Y6Te2S (C2/m)

Y6Te2S was derived from Sc6Te2S (C2/m; itself a constructed crystal) by replacing Sc by In, then replacing In by Y.

We optimised the atoms and lattice with plane-wave r2SCAN in VASP, keeping the symmetry. For comparison we relaxed it with PBEsol (GPAW) and the machine-learned potential PET-MAD-S 1.6.

Computing times, on virtual CPUs of a shared Intel Xeon server
Method | k-points | One run
r2SCAN (VASP) | 8×8×4 | not given
r2SCAN (GPAW) | 8×8×4 | 17 min on 8 CPUs
PBEsol (GPAW) | 8×8×4 | 3.9 min on 8 CPUs
MS0 (VASP) | 8×8×4 | not given
PET-MAD-S 1.6 | n/a | under 1 s on 1 CPU
One run is the wall time to compute the 9-atom cell from scratch, at fixed geometry with those k-points, plus any analysis of its bands, orbitals and charges, which differs between methods.

The cell's proportions changed by 29% as it relaxed. The formation energy's elemental references include the S8 molecule. The density of states is a broadened average over interpolated bands, and can be 20% or more from the value at the Fermi level itself. A review of the runs doubts the formation energy, volume per atom and density of states, as the cell's symmetry or starting geometry may have kept it from a lower structure.

The crystal is monoclinic (C2/m). Its primitive cell in extended XYZ format, in Å:
9
Lattice="7.4842 -1.9779 -0.8973 7.4842 1.9779 -0.8973 -1.5182 0 9.4233" pbc="T T T"
S 0 0 0
Y -0.261 0 2.795
Y 13.711 0 4.834
Y 3.935 0 8.699
Y 9.516 0 -1.07
Y 4.323 0 2.645
Y 9.128 0 4.983
Te 3.94 0 5.683
Te 9.51 0 1.946

Formation energy (eV/atom): r2SCAN gives −1.113, PBEsol gives −0.990, PET-MAD-S 1.6 gives −1.115
Volume per atom (Å³): r2SCAN gives 30.40, PBEsol gives 28.88, PET-MAD-S 1.6 gives 30.57
Density of states at E_F (states/eV per atom): r2SCAN gives 1.12, PBEsol gives 1.14

It has no band gap in r2SCAN, and the states at the Fermi level are mainly Y d.

At 0 K, PET-MAD-S 1.6 finds almost no stiffness against one strain.